Relaxed surfaces of ZrCuGeAs (P4/nmm)

Miller indices refer to the conventional cell with roughly a = 3.7 Å, c = 9.7 Å. A slab's termination, or an adsorbate's site, needn't be the most stable one. Unless it was free, the lattice is the bulk crystal's, which may come from another functional.

A (112) slab with H added as an adsorbate (8 As, 8 Cu, 8 Ge, 1 H and 8 Zr atoms), relaxed in RPBE with the first 16 atoms held:
33
Lattice="5.329 0 0 0 11.1006 0 0 0 22.6904" pbc="T T F"
As 0 10.64 6.14
Ge 1.342 2.985 6.498
Ge 3.987 2.985 6.498
As 0 6.368 6.67
Cu 1.304 8.549 6.661
Cu 4.025 8.549 6.661
Zr 2.664 0.303 6.789
Zr 2.664 5.548 6.784
As 2.664 9.403 8.608
Zr 0 4.343 8.831
Ge 1.336 1.754 8.878
Ge 3.993 1.754 8.878
Cu 1.308 7.2 8.888
Cu 4.021 7.2 8.888
Zr 0 10.256 8.973
As 2.664 5.061 9.362
As 5.328 8.184 10.833
Ge 1.328 0.398 11.315
Ge 4 0.397 11.316
Zr 2.665 3.011 11.258
Cu 1.342 6.024 11.301
Cu 3.986 6.023 11.299
Zr 2.664 8.904 11.335
As 0 3.843 11.557
Zr 5.328 1.856 13.406
As 2.663 6.901 13.41
Zr 5.328 7.608 13.418
Cu 1.327 4.75 13.651
Cu 4.001 4.752 13.654
Ge 1.319 10.27 13.695
Ge 4.009 10.268 13.695
As 2.665 2.629 14.08
H 5.327 5.605 14.395

A (112) slab with N added as an adsorbate (8 As, 8 Cu, 8 Ge, 1 N and 8 Zr atoms), relaxed in RPBE with the first 16 atoms held:
33
Lattice="5.329 0 0 0 11.1006 0 0 0 22.6904" pbc="T T F"
As 0 10.64 6.14
Ge 1.342 2.985 6.498
Ge 3.987 2.985 6.498
As 0 6.368 6.67
Cu 1.304 8.549 6.661
Cu 4.025 8.549 6.661
Zr 2.664 0.303 6.789
Zr 2.664 5.548 6.784
As 2.664 9.403 8.608
Zr 0 4.343 8.831
Ge 1.336 1.754 8.878
Ge 3.993 1.754 8.878
Cu 1.308 7.2 8.888
Cu 4.021 7.2 8.888
Zr 0 10.256 8.973
As 2.664 5.061 9.362
As 0.022 8.198 10.858
Ge 4.029 0.435 11.245
Zr 2.647 2.996 11.231
Cu 1.347 6.045 11.268
Cu 3.953 6.061 11.262
Ge 1.343 0.371 11.404
Zr 2.701 8.936 11.369
As 5.308 3.878 11.561
Zr 5.253 1.927 13.423
As 2.607 6.838 13.431
Cu 1.289 4.713 13.534
Cu 3.956 4.722 13.526
Zr 5.253 7.62 13.479
Ge 3.922 10.364 13.68
As 2.627 2.693 14.084
Ge 1.367 10.672 14.184
N 0.055 9.291 14.548

A (112) slab (8 As, 8 Cu, 8 Ge and 8 Zr atoms), relaxed in RPBE with the first 16 atoms held:
32
Lattice="5.329 0 0 0 11.1006 0 0 0 22.6904" pbc="T T F"
As 0 10.64 6.14
Ge 1.342 2.985 6.498
Ge 3.987 2.985 6.498
As 0 6.368 6.67
Cu 1.304 8.549 6.661
Cu 4.025 8.549 6.661
Zr 2.664 0.303 6.789
Zr 2.664 5.548 6.784
As 2.664 9.403 8.608
Zr 0 4.343 8.831
Ge 1.336 1.754 8.878
Ge 3.993 1.754 8.878
Cu 1.308 7.2 8.888
Cu 4.021 7.2 8.888
Zr 0 10.256 8.973
As 2.664 5.061 9.362
As 0 8.187 10.829
Zr 2.662 2.986 11.211
Ge 1.328 0.392 11.31
Ge 3.998 0.393 11.307
Cu 1.359 6.05 11.304
Cu 3.973 6.05 11.304
Zr 2.665 8.905 11.359
As 5.327 3.843 11.581
Zr 5.326 1.844 13.401
Zr 0.002 7.692 13.405
Cu 1.363 4.697 13.522
Cu 3.967 4.696 13.525
As 2.666 6.88 13.527
Ge 1.318 10.27 13.695
Ge 4.008 10.272 13.692
As 2.662 2.61 14.055
